Relaxed surfaces of Cs2Mn2Ba3Mo3O20 (I-4)

Miller indices refer to the conventional cell with roughly a = 5.7 Å, c = 33.8 Å. A slab's termination, or an adsorbate's site, needn't be the most stable one. Unless it was free, the lattice is the bulk crystal's, which may come from another functional.

A (001) slab (3 Ba, 2 Cs, 2 Mn, 3 Mo and 20 O atoms), relaxed in r2SCAN:
30
Lattice="5.6115 0 0 0 5.6115 0 0 0 31.3006" pbc="T T F"
O 3.077 1.542 8.175
O 2.534 4.07 8.175
Cs 0 0 8.959
Mn 2.806 2.806 9.099
O 1.518 2.507 10.006
O 4.094 3.105 10.006
O 4.105 0.633 11.521
O 1.507 4.978 11.521
Ba 0 2.806 12.45
Mo 2.806 0 12.524
O 2.116 1.345 13.471
O 3.496 4.266 13.471
O 4.935 1.3 14.654
O 0.676 4.311 14.654
Mo 0 0 15.65
Ba 2.806 2.806 15.65
O 1.3 0.676 16.647
O 4.311 4.935 16.647
O 4.266 2.116 17.83
O 1.345 3.496 17.83
Mo 0 2.806 18.777
Ba 2.806 0 18.851
O 0.633 1.507 19.78
O 4.978 4.105 19.78
O 3.105 1.518 21.295
O 2.507 4.094 21.295
Mn 2.806 2.806 22.202
Cs 0 0 22.342
O 1.542 2.534 23.125
O 4.07 3.077 23.125

A (114) slab (9 Ba, 6 Cs, 6 Mn, 9 Mo and 60 O atoms), relaxed in r2SCAN with the first 33 atoms held:
90
Lattice="7.9358 0 0 3.9679 18.9459 0 0 0 28.0605" pbc="T T F"
O 7.497 0.318 12.073
O 2.834 5.386 12.123
O 4.643 7.232 12.517
O 3.29 11.707 12.664
O 6.412 13.271 12.814
Mn 3.968 5.921 13.116
O 8.375 18.774 13.134
Cs 7.936 6.125 13.21
O 6.536 16.564 13.172
O 5.102 4.818 13.354
Mo 1.984 2.013 13.498
Ba 5.952 2.067 13.523
O 8.551 3.117 13.5
O 6.843 9.13 13.853
O 9.335 16.196 13.969
Ba 3.968 17.284 13.988
Mo 7.936 17.284 13.988
O 8.614 10.995 14.207
O 3.353 2.732 14.337
O 1.526 0.548 14.408
O 3.292 6.317 14.502
Mo 5.952 13.609 14.477
Ba 9.92 13.555 14.452
O 4.512 14.663 14.459
Cs 3.968 9.497 14.766
Mn 7.936 9.701 14.859
O 9.029 8.565 15.079
O 5.491 12.124 15.3
O 7.392 14.279 15.291
O 6.41 0.092 15.396
O 6.801 3.724 15.726
O 7.497 17.602 15.676
O 8.611 5.57 16.12
O 6.24 3.156 8.345
O 7.069 7.174 8.319
O 8.896 8.934 8.878
Mn 8.132 7.643 9.395
O 10.424 14.625 9.356
Cs 4.214 7.666 9.548
O 0.609 1.454 9.588
O 10.56 18.299 9.572
O 4.17 4.575 9.691
O 9.217 6.481 9.677
Mo 5.675 3.627 9.892
Ba 1.588 3.783 10.157
O 2.891 10.773 10.26
O 5.427 17.788 10.357
Ba 8.026 18.82 10.442
Mo 4.033 18.933 10.389
O 4.735 12.58 10.624
O 6.996 4.495 10.735
O 7.366 8.016 10.749
O 8.386 16.223 10.673
O 5.276 2.166 10.87
Mo 9.862 15.181 10.876
Ba 5.818 15.217 10.972
Cs 7.93 11.109 11.171
Mn 3.987 11.323 11.269
O 5.041 10.153 11.527
O 3.351 15.914 11.709
O 2.446 1.739 11.805
O 9.326 13.774 11.801
O 7.249 10.044 16.262
O 10.299 11.681 16.357
Mn 7.986 4.215 16.689
O 1.22 3.121 16.789
O 10.563 14.917 16.781
O 4.63 17.1 16.75
Cs 4.068 4.453 16.857
Ba 1.927 0.477 16.997
Mo 5.934 0.32 17.115
O 4.539 1.427 17.203
O 3.326 7.575 17.257
Ba 8.094 15.546 17.532
O 5.497 14.512 17.644
Mo 4.071 15.618 17.595
O 7.352 0.974 17.915
Ba 5.847 11.962 17.949
O 9.421 17.757 17.882
O 7.396 4.522 18.123
Mo 9.832 11.872 18.055
O 5.034 9.331 18.207
O 8.425 13.013 18.197
Cs 8.318 7.695 18.319
Mn 4.258 7.95 18.502
O 5.326 6.78 18.697
O 9.246 10.35 18.662
O 3.372 12.341 18.904
O 3.674 16.014 19.204
O 3.358 8.069 19.792

A (112) slab (9 Ba, 6 Cs, 6 Mn, 9 Mo and 60 O atoms), relaxed in r2SCAN with the first 41 atoms held:
90
Lattice="7.9358 0 0 0 17.6554 0 0 0 29.7145" pbc="T T F"
O 2.442 2.004 12.475
O 4.512 15.186 12.451
Ba 1.984 14.1 12.67
Mo 5.952 14.157 12.683
Mn 3.968 6.354 12.92
O 7.497 0.656 13.042
Cs 0 6.572 12.97
O 6.843 9.646 12.986
O 0.678 11.544 12.952
O 7.392 14.98 13.343
O 5.102 5.323 13.377
Cs 3.968 10.191 13.805
O 5.491 12.872 13.792
O 0.615 3.688 13.868
Mn 0 10.41 13.855
Mo 1.984 2.606 14.091
Ba 5.952 2.664 14.105
O 4.407 0.393 14.181
O 3.292 7.024 14.196
O 1.093 9.342 14.302
O 2.568 15.892 14.669
O 3.353 3.481 14.766
O 2.445 12.595 14.99
O 7.258 11.034 15.163
O 1.526 1.357 15.281
Ba 0 16.764 15.321
Mo 3.968 16.764 15.321
O 5.367 15.695 15.524
O 6.801 4.736 15.923
O 0.675 6.623 15.932
O 6.41 1.113 16.341
O 0.544 14.294 16.317
Ba 5.952 13.208 16.536
Mo 1.984 13.266 16.55
Mn 0 5.462 16.786
Cs 3.968 5.681 16.836
O 4.646 10.652 16.819
O 2.875 8.754 16.852
O 3.529 17.419 16.908
O 1.134 4.431 17.244
O 3.424 14.088 17.21
O 6.892 6.406 8.064
O 0.667 8.354 8.066
O 6.235 2.712 8.82
Mn 7.934 7.215 8.941
O 4.571 12.04 8.891
O 2.573 10.394 9.049
Cs 4.052 7.315 9.094
O 1.158 6.241 9.505
O 4.13 4.344 9.84
Cs 7.49 10.982 9.929
Mn 3.653 11.219 9.879
Mo 5.65 3.481 10.234
O 7.156 7.905 10.16
O 0.587 1.276 10.376
Ba 1.548 3.671 10.468
O 4.569 10.186 10.687
O 6.599 16.854 10.792
O 6.96 4.505 10.897
O 2.892 12.202 10.909
O 6.454 13.401 11.203
O 5.27 2.246 11.489
Mo 0.071 17.647 11.459
Ba 4.06 17.594 11.533
O 1.481 16.535 11.63
O 2.828 5.62 12.068
O 4.643 7.504 12.053
Cs 7.931 9.288 17.655
Mn 3.96 9.525 17.729
O 1.519 11.989 17.672
Ba 1.921 1.829 17.834
O 4.529 2.794 17.824
Mo 5.924 1.693 17.973
O 7.259 6.129 18.054
O 0.692 17.145 18.077
O 5.057 8.463 18.181
O 6.654 15 18.531
O 7.341 2.491 18.629
O 6.372 11.737 18.702
O 5.446 0.377 19.039
O 3.245 10.159 19.01
Ba 4.191 15.777 19.146
Mo 0.152 15.853 19.197
O 1.594 14.798 19.487
Ba 2.051 12.394 20.262
O 4.581 13.428 20.318
Mo 5.96 12.225 20.359
O 7.659 16.559 20.687
O 7.498 12.738 21.094
O 5.342 10.855 21.194

A (116) slab (12 Ba, 8 Cs, 8 Mn, 12 Mo and 80 O atoms), relaxed in r2SCAN with the first 51 atoms held:
120
Lattice="7.9358 0 0 0 20.9205 0 0 0 29.897" pbc="T T F"
O 0.439 8.989 12.716
O 6.801 14.638 12.677
Cs 3.968 20.49 12.726
O 1.093 19.518 12.874
Mn 0 20.675 12.853
Ba 1.984 3.621 13.116
Mo 5.952 3.669 13.15
O 1.399 6.306 13.095
O 4.512 4.711 13.313
Mo 0 7.374 13.3
Ba 3.968 7.374 13.3
O 0.675 16.389 13.384
Ba 1.984 11.128 13.485
Mo 5.952 11.079 13.451
O 4.583 12.166 13.643
O 5.491 2.065 13.704
Mn 0 14.994 13.748
O 1.134 13.867 13.792
Cs 3.968 15.178 13.875
O 7.392 4.19 14.067
O 5.494 9.478 14.095
O 7.258 20.771 14.299
O 7.321 11.642 14.401
O 2.445 1.365 14.716
O 7.497 7.397 15.018
O 2.442 8.859 14.99
O 2.875 18.029 15.026
O 7.26 15.145 15.181
O 2.568 4.547 15.636
O 4.646 19.804 15.696
O 2.834 12.38 15.94
O 4.407 6.731 15.979
Cs 0 18.233 15.988
O 5.061 17.26 16.137
Mn 3.968 18.417 16.116
Mo 1.984 1.412 16.413
Ba 5.952 1.363 16.379
O 5.367 4.048 16.358
O 0.544 2.453 16.576
Ba 0 5.116 16.563
Mo 3.968 5.116 16.563
O 4.643 14.131 16.646
Mo 1.984 8.821 16.714
Ba 5.952 8.87 16.748
O 0.615 9.908 16.906
Mn 3.968 12.737 17.011
O 1.523 20.728 16.967
O 5.102 11.609 17.055
Cs 0 12.921 17.138
O 3.424 1.932 17.33
O 1.526 7.221 17.358
O 2.478 5.533 8.293
O 2.315 13.089 8.587
O 2.772 1.793 8.667
O 4.861 3.316 9.074
O 2.614 9.126 9.181
O 3.149 17.061 9.23
Cs 7.808 1.852 9.514
O 4.598 11.181 9.481
O 4.951 0.777 9.622
Mn 4.016 2.061 9.613
O 0.437 6.892 9.845
O 5.427 8.477 9.792
Mo 1.91 5.829 9.882
Ba 5.798 5.84 9.968
Ba 0.072 9.485 10.071
Mo 4.051 9.61 10.051
O 0.196 14.21 10.132
O 5.026 18.641 10.088
Mo 1.716 13.264 10.183
Mn 4.209 17.315 10.381
Ba 5.544 13.371 10.469
O 5.255 16.09 10.481
Cs 0.284 17.238 10.526
O 1.366 4.288 10.558
O 3.333 6.412 10.827
O 1.342 11.647 10.884
O 3.505 2.318 11.114
O 3.009 13.992 11.184
O 6.417 3.644 11.454
O 6.428 11.109 11.736
O 3.622 9.669 11.785
O 3.43 17.485 11.768
O 6.853 20.297 11.75
O 0.686 1.14 12.434
O 6.541 6.807 12.362
O 3.283 18.514 17.557
O 3.345 9.379 17.679
O 6.324 20.123 17.937
O 7.277 15.925 18.094
O 3.497 5.125 18.271
O 6.323 6.632 18.253
O 3.312 12.872 18.455
O 6.569 2.285 18.902
Cs 4.35 15.916 19.14
O 0.607 4.466 19.241
O 6.774 9.954 19.229
O 1 17.541 19.331
O 1.376 14.959 19.374
Mn 0.269 16.104 19.385
Mo 5.859 20.032 19.646
Ba 1.862 20.134 19.55
O 1.508 1.775 19.682
Ba 4.095 2.8 19.747
Mo 0.069 2.855 19.824
Ba 1.868 6.704 19.908
O 4.436 0.191 19.976
Mo 5.871 6.527 19.99
O 0.519 11.802 19.979
O 5.297 18.424 19.999
O 4.461 7.576 20.311
Mn 7.874 10.366 20.327
O 1.166 9.321 20.351
Cs 4.001 10.536 20.432
O 5.427 4.895 20.467
O 7.328 20.375 20.563
O 7.31 15.97 20.677
O 7.291 7.022 20.889
O 7.61 2.969 21.477
O 7.162 10.43 21.735

A (103) slab (9 Ba, 6 Cs, 6 Mn, 9 Mo and 60 O atoms), relaxed in r2SCAN with the first 32 atoms held:
90
Lattice="5.6115 0 0 -2.8057 19.1525 0 0 0 30.828" pbc="T T F"
Cs 2.806 17.813 12.557
Ba 0 6.421 13.231
O -0.323 3.571 13.533
Ba 2.806 13.388 13.516
O 1.25 1.483 13.61
O 4.106 8.692 13.585
O 2.126 10.754 13.903
O 4.361 1.224 14.14
O 2.164 4.908 14.174
Mn 0 2.197 14.288
O 1.281 15.71 14.292
O -0.295 17.772 14.268
O -0.694 11.838 14.387
Mo 2.806 9.288 14.633
O 1.506 8.095 14.806
O -1.281 15.426 14.872
Mn 0 16.378 14.979
O 4.148 6.4 15.571
O 0.323 2.445 15.835
Mo 2.806 5.241 15.777
O 1.294 13.285 15.874
Mo 0 12.102 16.01
O 3.485 9.611 16.238
O 3.448 3.771 16.498
O 0.295 16.673 16.515
Cs 2.806 0.763 16.709
O 1.464 5.789 16.818
O 0.694 10.659 16.798
O -1.294 12.721 17.028
Ba 0 8.055 17.153
Cs 2.806 15.347 17.597
Ba 0 3.955 18.271
O -0.336 5.992 8.431
O 3.955 10.687 8.426
O 2.348 0.605 8.53
Ba -0.007 8.633 8.515
O 1.579 4.218 8.637
O 2.393 13.06 8.671
O 1.084 17.676 8.655
O 2.325 7.452 9.111
Ba 2.739 15.533 9.051
O 4.797 3.576 9.31
Mn 0.244 4.754 9.28
O -0.322 14.443 9.307
Mn -0.025 18.545 9.425
Mo 2.832 11.552 9.461
O 1.371 10.548 9.684
O -1.318 17.62 9.727
O 4.225 8.761 10.696
O 0.561 5.217 10.794
Mo 2.837 7.639 10.783
O 0.554 19.098 10.804
Mo -0.059 14.602 11.036
O 3.522 11.933 11.062
O 1.17 15.852 11.185
Cs 2.823 3.166 11.525
O 3.418 6.151 11.5
O 1.454 8.24 11.733
O -1.628 15.094 11.718
O 0.612 13.171 11.856
Ba 0.024 10.524 12.133
O 5.339 1.111 18.502
Ba 2.865 10.938 18.53
O 4.081 6.164 18.613
O -1.567 18.134 18.7
O 2.215 8.34 18.804
O 1.465 17.929 18.849
Mn 2.715 18.85 19.22
O -0.18 15.418 19.387
O 2.025 2.667 19.529
Mo 2.745 6.834 19.576
O -0.609 9.664 19.556
O 1.322 5.77 19.714
O 1.152 13.212 19.7
O -1.46 13.245 20.012
Mn -0.1 14.059 20.214
O 4.408 3.786 20.711
O 2.79 18.992 20.803
O 1.817 10.533 20.877
Mo 2.849 2.954 21.069
Mo 0.208 9.836 21.143
O 3.329 7.056 21.204
Cs -0.066 17.827 21.432
O 3.149 1.422 21.847
O 0.085 14.423 21.765
Ba -0.003 5.757 21.957
O 0.396 8.288 21.963
O 1.917 3.982 22.169
O -0.621 10.978 22.184
Cs 2.62 12.563 22.612

A (110) slab (9 Ba, 6 Cs, 6 Mn, 9 Mo and 60 O atoms), relaxed in r2SCAN with the first 46 atoms held:
90
Lattice="7.9358 0 0 -3.9679 17.2038 0 0 0 30.8176" pbc="T T F"
O 2.834 5.619 12.614
O -1.093 9.743 12.617
O 5.494 2.182 12.748
O -2.445 13.068 12.677
O 2.568 16.208 12.853
Mo 0 0 13.292
Ba 3.968 0 13.292
Mn 3.968 6.521 13.292
Cs 0 6.745 13.292
Cs 3.968 10.459 13.292
Mn 0 10.683 13.292
O -2.568 16.208 13.731
O 2.442 2.182 13.836
O 2.445 13.068 13.907
O 5.102 5.619 13.97
O 1.093 9.743 13.968
O 3.292 7.46 14.385
O -0.678 11.585 14.427
O 7.497 0.996 14.692
O 0.615 4.136 14.816
O 0.544 15.021 14.818
Mo 1.984 3.132 15.276
Ba 5.952 3.192 15.276
Ba -1.984 14.012 15.276
Mo 1.984 14.071 15.276
O 3.353 4.136 15.737
O 3.424 15.021 15.734
O 4.407 0.996 15.861
O 4.646 11.585 16.126
O 0.675 7.46 16.167
O -1.134 5.619 16.582
O 2.875 9.743 16.585
O 1.523 13.068 16.645
O 1.526 2.182 16.716
O -1.399 16.208 16.821
Ba 0 0 17.26
Mo 3.968 0 17.26
Mn 0 6.521 17.26
Cs 3.968 6.745 17.26
Cs 0 10.459 17.26
Mn 3.968 10.683 17.26
O 1.399 16.208 17.699
O 6.41 2.182 17.804
O 1.134 5.619 17.938
O 5.061 9.743 17.936
O -1.523 13.068 17.875
O 0.732 7.385 8.068
O 4.644 11.212 8.179
O -0.979 5.482 8.474
O 2.686 9.578 8.65
Mn 0.084 6.436 9.159
Cs 4.142 6.596 9.33
Cs -0.325 10.289 9.324
Mn 3.755 10.561 9.308
O 1.258 5.581 9.87
O 6.367 2.132 10.012
O -1.245 12.895 10.077
O -0.665 7.352 10.238
O 2.984 11.693 10.163
O 4.699 9.703 10.273
O 4.184 3.837 10.745
O -3.279 14.842 10.685
Mo 5.759 3.145 11.255
Mo -1.848 13.995 11.284
Ba 2.196 14.024 11.431
Ba 1.585 3.353 11.453
O -0.907 4.342 11.651
O -0.429 15.044 11.723
O 0.516 1.022 11.969
O 4.649 7.448 12.195
O 0.687 11.583 12.166
O -0.677 7.455 18.346
O 3.266 11.579 18.381
O 3.485 0.944 18.68
O -3.286 15.113 18.818
O 4.482 4.085 18.901
Ba 1.839 3.186 19.132
Ba 2.215 14.062 19.147
Mo 5.885 3.057 19.288
Mo -1.919 14.034 19.293
O 0.515 1.009 19.795
O -0.664 4.009 19.784
O -0.34 14.77 19.836
O -2.562 12.966 20.471
O 5.394 1.967 20.584
O 2.626 16.07 20.822
Ba 0.146 16.983 21.115
Mo -3.864 17.131 21.181
O -2.375 16.262 21.574
O 7.651 0.891 22.536
